Relaxed structures: C2/c Al2Ge2O7(110) on I-42d CuGaS2(103)

1 cell of Al2Ge2O7(110) on 1 of CuGaS2(103), with [1-10] along [010]; the film is strained by +2.9% and −0.7% in the plane and −0.7% along its normal. The learned potential PET-MAD placed the film on the substrate, for up to three pairs of terminations. DFT then relaxed up to 6 Å on each side of the interface, with the rest of the substrate held and the rest of the film rigid, and the same atoms of each slab alone.

The interface (16 Al, 16 Cu, 16 Ga, 16 Ge, 56 O and 32 S atoms), relaxed in r2SCAN+rVV10:
152
Lattice="5.3055 0 0 -2.6528 9.5236 0 0 0 57.6" pbc="T T F"
S -1.63 8.848 7.187
Cu 2.532 0.661 7.813
S -1.418 5.256 7.804
Cu -0.427 7.234 8.207
Ga -0.41 3.707 8.891
S 4.034 1.616 8.973
Ga 2.722 9.225 9.163
S 1.332 7.414 9.594
Cu 2.847 5.596 9.8
S 1.325 3.845 10.331
Cu 2.58 1.969 10.732
S 1.306 0.111 11.079
Ga 0.02 7.828 11.416
S -1.345 6.007 11.779
Ga 0.003 4.203 12.184
S 3.979 2.358 12.527
Cu 0 0.533 12.892
S 1.329 8.23 13.257
Cu 2.653 6.403 13.621
S 1.326 4.579 13.987
Ga 2.653 2.75 14.35
S 1.324 0.923 14.714
Ga 0 8.62 15.078
S -1.326 6.791 15.441
Cu 0 4.967 15.807
S 3.982 3.14 16.171
Cu 0 1.313 16.535
S 1.326 9.012 16.901
Ga 2.653 7.183 17.264
S 1.324 5.357 17.628
Ga 2.653 3.53 17.992
S 1.326 1.701 18.355
Cu 0 9.4 18.721
S -1.324 7.573 19.085
Cu 0 5.747 19.449
S 3.979 3.922 19.815
Ga 0 2.093 20.178
S 3.977 0.267 20.542
Ga 2.653 7.963 20.907
S 1.326 6.135 21.269
Cu 2.653 4.31 21.635
S 1.329 2.483 21.999
Cu 2.653 0.657 22.364
S -1.326 8.356 22.729
Ga 0 6.527 23.092
S 3.977 4.7 23.456
Ga 0 2.873 23.821
S 3.979 1.045 24.184
Cu 2.538 8.688 24.443
S 1.308 6.845 24.918
Cu 2.706 5.053 25.334
S 1.351 3.243 25.674
Ga 2.751 1.457 26.105
S -1.341 9.179 26.149
Ga -0.216 7.302 26.582
S -1.314 5.397 27.229
Cu 0.114 3.61 27.563
Cu 0.151 0.032 28.041
S 4.077 1.817 27.967
S 1.394 7.712 28.135
Ga 2.322 5.675 28.795
S 1.338 3.764 29.497
S 1.634 0.012 29.735
Ga 2.688 1.953 29.921
O 2.072 6.523 30.442
Ge 0.764 8.077 30.357
O 1.822 9.139 31.174
O -0.359 7.263 31.464
O 3.176 1.888 31.736
O 3.909 4.571 31.777
Al 2.55 5.626 31.859
Al 4.672 0.891 32.33
O 0.43 2.394 32.489
Ge -0.179 4.024 32.873
O 1.205 5.13 32.931
Ge -1.08 7.96 32.921
O 1.042 0.123 33.04
O 2.764 6.97 33.011
Al 2.09 1.64 33.179
O 3.624 0.591 33.779
Al 1.471 6.592 34.224
O -0.067 7.398 34.178
O 2.11 2.781 34.514
O -0.707 4.157 34.539
Ge 3.052 3.947 35.337
Ge 4.008 0.035 35.418
O 2.157 7.968 35.358
O 2.224 5.524 35.488
O -0.287 1.228 36.109
O -0.185 9.379 36.215
Al 2.872 6.922 36.657
O -0.861 6.174 36.808
O 3.481 3.42 36.982
Al -0.257 2.367 37.414
O 0.799 3.836 37.575
O -2.202 8.406 37.816
Ge 0.242 5.493 37.929
Ge -0.762 9.431 37.864
O 1.681 6.518 37.977
O 1.332 1.564 38.218
Al 2.389 3.033 38.38
O 3.956 1.98 38.812
O 0.34 8.75 38.985
Al 1.913 8.002 39.137
O -0.335 5.545 39.578
O 2.42 4.173 39.683
O 2.555 9.355 40.325
Ge 4.408 1.422 40.431
Ge 3.423 5.374 40.369
O 2.624 6.964 40.476
O 0.106 2.623 41.117
O 2.861 1.251 41.223
Al -2.041 8.317 41.664
O -0.468 7.569 41.816
O 3.874 4.815 41.989
Al 0.136 3.762 42.421
O 1.193 5.231 42.583
O 0.844 0.278 42.824
Ge 2.283 1.303 42.872
Ge 0.635 6.888 42.937
O 2.075 7.913 42.985
O 1.725 2.959 43.226
Al 2.783 4.428 43.387
O 4.35 3.376 43.819
O 3.385 0.621 43.993
Al 2.306 9.397 44.144
O 0.058 6.94 44.585
O 2.813 5.568 44.691
O 0.294 1.242 45.346
Ge -0.531 2.825 45.443
Ge -1.482 6.762 45.38
O -2.211 8.393 45.464
O 0.477 4.086 45.995
O 3.272 2.595 46.316
Al 1.181 0.26 46.597
O 0.136 9.063 46.66
O -1.111 6.334 47.058
Al 0.315 4.955 47.483
O 1.47 6.463 47.553
Ge 1.023 8.147 47.788
O 1.321 1.63 47.897
Ge 2.902 2.844 48.033
O 2.67 8.999 48.028
Al 3.006 5.639 48.323
O 1.803 4.235 48.395
O -1.076 4.288 48.397
Al 0.057 1.153 49.054
O 3.772 1.751 49.08
O 0.213 8.248 49.346
Ge -1.51 8.28 49.613
O 3.155 6.717 49.73
O 0.654 0.197 50.408

The strained slab of C2/c Al2Ge2O7(110) alone (16 Al, 16 Ge and 56 O atoms), relaxed in r2SCAN+rVV10:
88
Lattice="5.3055 0 0 -2.6528 9.5236 0 0 0 33.6" pbc="T T F"
O 1.853 6.624 6.793
O 4.675 0.101 7.473
Ge 1.366 8.068 7.579
O -0.353 8.103 7.871
O -1.258 5.07 8.13
Al 2.459 5.675 8.148
O 3.596 2.532 8.809
O 0.719 2.583 8.809
Al 4.819 1.183 8.879
Ge -0.38 3.976 9.168
O 2.504 7.34 9.182
O 1.194 5.19 9.305
Ge -1.164 8.193 9.431
O 1.043 0.353 9.66
Al 2.202 1.86 9.719
O 3.627 0.483 10.141
Al 1.336 6.551 10.606
O -0.268 7.281 10.553
O -0.752 4.223 10.886
O 2.039 2.733 11.204
O 2.088 7.951 11.73
Ge 4.004 0.054 11.818
Ge 3.049 3.991 11.756
O 2.219 5.572 11.858
O -0.292 1.248 12.507
O -0.19 9.399 12.613
Al 2.867 6.942 13.054
O -0.866 6.194 13.206
O 3.476 3.44 13.379
Al -0.262 2.387 13.811
O 0.794 3.856 13.973
O -2.207 8.426 14.214
Ge 0.237 5.513 14.327
Ge -0.768 9.451 14.262
O 1.676 6.538 14.375
O 1.327 1.584 14.616
Al 2.384 3.053 14.777
O 3.951 2 15.209
O 0.334 8.77 15.383
Al 1.908 8.022 15.534
O -0.34 5.565 15.976
O 2.415 4.193 16.081
O 2.55 9.375 16.722
Ge 4.403 1.442 16.829
Ge 3.418 5.394 16.767
O 2.619 6.984 16.873
O 0.101 2.643 17.514
O 2.856 1.271 17.62
Al -2.046 8.337 18.061
O -0.472 7.589 18.213
O 3.869 4.835 18.387
Al 0.131 3.782 18.819
O 1.188 5.251 18.98
O 0.839 0.298 19.221
Ge 2.278 1.323 19.269
Ge 0.63 6.908 19.334
O 2.07 7.933 19.382
O 1.72 2.979 19.623
Al 2.778 4.448 19.785
O 4.345 3.395 20.216
O 3.38 0.641 20.39
Al 2.301 9.417 20.542
O 0.053 6.96 20.983
O 2.808 5.588 21.088
O 0.289 1.262 21.744
Ge -0.536 2.845 21.84
Ge -1.488 6.782 21.778
O -2.216 8.412 21.862
O 0.472 4.105 22.392
O 3.267 2.615 22.714
Al 1.175 0.28 22.994
O 0.131 9.082 23.058
O -1.116 6.354 23.455
Al 0.31 4.975 23.881
O 1.465 6.483 23.951
Ge 1.018 8.167 24.186
O 1.316 1.65 24.294
Ge 2.897 2.863 24.43
O 2.665 9.019 24.425
Al 3.001 5.659 24.72
O -1.081 4.308 24.794
O 1.798 4.255 24.793
Al 0.052 1.173 25.452
O 3.767 1.771 25.478
O 0.208 8.267 25.743
Ge -1.516 8.3 26.011
O 3.15 6.736 26.128
O 0.649 0.216 26.805

The interface (16 Al, 16 Cu, 16 Ga, 16 Ge, 56 O and 32 S atoms), relaxed in r2SCAN+rVV10:
152
Lattice="5.3055 0 0 -2.6528 9.5236 0 0 0 57.6" pbc="T T F"
S 3.842 0.803 6.912
S 1.322 6.67 7.731
Ga 2.185 8.774 7.926
S 1.344 3.039 8.637
Ga 2.302 5.022 8.833
Cu 2.83 1.152 8.878
S -1.349 8.917 9.363
Cu 0.097 7.101 9.637
S -1.229 5.278 10.157
Ga 0.002 3.321 10.437
S 3.947 1.549 10.844
Ga 2.679 9.28 11.215
S 1.323 7.458 11.557
Cu 2.633 5.607 11.91
S 1.314 3.783 12.293
Cu 2.653 1.97 12.668
S 1.326 0.145 13.034
Ga 0 7.84 13.397
S -1.329 6.013 13.761
Ga 0 4.187 14.126
S 3.979 2.358 14.488
Cu 0 0.533 14.854
S 1.329 8.23 15.218
Cu 2.653 6.403 15.583
S 1.326 4.579 15.948
Ga 2.653 2.75 16.311
S 1.324 0.923 16.675
Ga 0 8.62 17.04
S -1.326 6.791 17.403
Cu 0 4.967 17.768
S 3.982 3.14 18.133
Cu 0 1.313 18.497
S 1.326 9.012 18.862
Ga 2.653 7.183 19.225
S 1.324 5.357 19.59
Ga 2.653 3.53 19.954
S 1.326 1.701 20.317
Cu 0 9.4 20.683
S -1.324 7.573 21.047
Cu 0 5.747 21.411
S 3.979 3.922 21.777
Ga 0 2.093 22.14
S 3.977 0.267 22.504
Ga 2.653 7.963 22.868
S 1.326 6.135 23.231
Cu 2.653 4.31 23.597
S 1.329 2.483 23.961
Cu 2.653 0.657 24.325
S -1.305 8.345 24.68
Ga 0.024 6.524 25.079
S 3.987 4.694 25.41
Ga -0.012 2.838 25.784
S 3.974 1.013 26.124
Cu 2.694 8.764 26.477
S 1.371 6.966 26.912
Cu 2.515 5.037 27.118
S 1.345 3.179 27.581
Ga 2.73 1.39 28.019
S -1.381 9.113 28.354
Ga -0.085 7.294 28.66
S -1.18 5.3 28.805
Cu -0.164 3.026 29.172
Cu -0.067 0.286 29.926
S 3.597 1.739 30.01
O 0.378 7.129 30.569
Ge -0.542 5.533 30.897
O 0.431 4.199 31.366
O 3.331 5.921 31.774
O 2.498 8.883 31.827
Al 0.955 8.069 32.022
O 1.86 1.767 32.742
O 4.758 1.795 32.739
Al 0.662 3.177 32.814
Ge 0.77 0.35 33.031
O -0.364 8.638 33.089
O 1.136 6.677 33.168
Ge 2.643 5.713 33.38
O 2.209 4.009 33.522
Al 3.357 2.482 33.641
O -0.527 3.829 34.062
O -1.671 6.513 34.501
Al -0.095 7.267 34.459
O -2.313 9.521 34.708
O 3.186 1.575 35.105
O 0.661 5.864 35.618
Ge 4.194 0.312 35.651
Ge -0.128 4.272 35.728
O 0.701 8.266 35.751
O 0.873 3.058 36.399
O 3.628 4.43 36.505
Al 1.379 6.888 36.946
O 2.953 7.636 37.098
O 4.641 0.866 37.272
Al 0.903 1.919 37.704
O 1.96 0.45 37.865
O 1.611 5.403 38.106
Ge 3.051 4.378 38.154
Ge -1.25 8.317 38.219
O 0.189 7.292 38.267
O 2.493 2.722 38.508
Al 3.55 1.253 38.669
O -0.189 2.306 39.101
O -1.153 5.06 39.275
Al 0.421 5.807 39.427
O -1.827 8.264 39.868
O 3.58 0.113 39.973
O 1.063 4.454 40.615
Ge 0.263 2.864 40.721
Ge 1.931 8.436 40.659
O 1.131 6.846 40.766
O 1.266 1.663 41.407
O 4.021 3.035 41.513
Al 1.772 5.493 41.954
O 3.346 6.241 42.106
O 2.382 8.995 42.279
Al 1.296 0.524 42.711
O -0.3 8.579 42.872
O 2.004 4.008 43.113
Ge 3.444 2.983 43.162
Ge -0.857 6.922 43.226
O 0.582 5.897 43.274
O 2.886 1.327 43.516
Al 1.29 9.382 43.677
O 0.205 0.911 44.109
O -0.76 3.665 44.283
Al 0.814 4.412 44.434
O -1.434 6.869 44.875
O 1.321 8.242 44.981
O 1.454 3.044 45.636
Ge 0.629 1.461 45.732
Ge 2.331 7.048 45.67
O 1.603 5.417 45.754
O 1.637 0.201 46.285
O 4.433 1.691 46.606
Al 2.341 4.026 46.887
O 3.949 4.747 46.95
O 2.702 7.476 47.348
O -0.022 7.346 47.843
Al -1.177 8.854 47.773
Ge -0.469 5.663 48.078
O 2.482 2.656 48.187
Ge 4.063 1.443 48.323
O 1.177 4.811 48.318
Al 1.514 8.171 48.613
O 2.963 0.051 48.685
O -2.569 9.521 48.687
Al 1.218 3.133 49.344
O -0.373 2.535 49.37
O -1.279 5.562 49.636
Ge 2.303 5.529 49.903
O 1.663 7.093 50.02
O 1.814 4.09 50.698
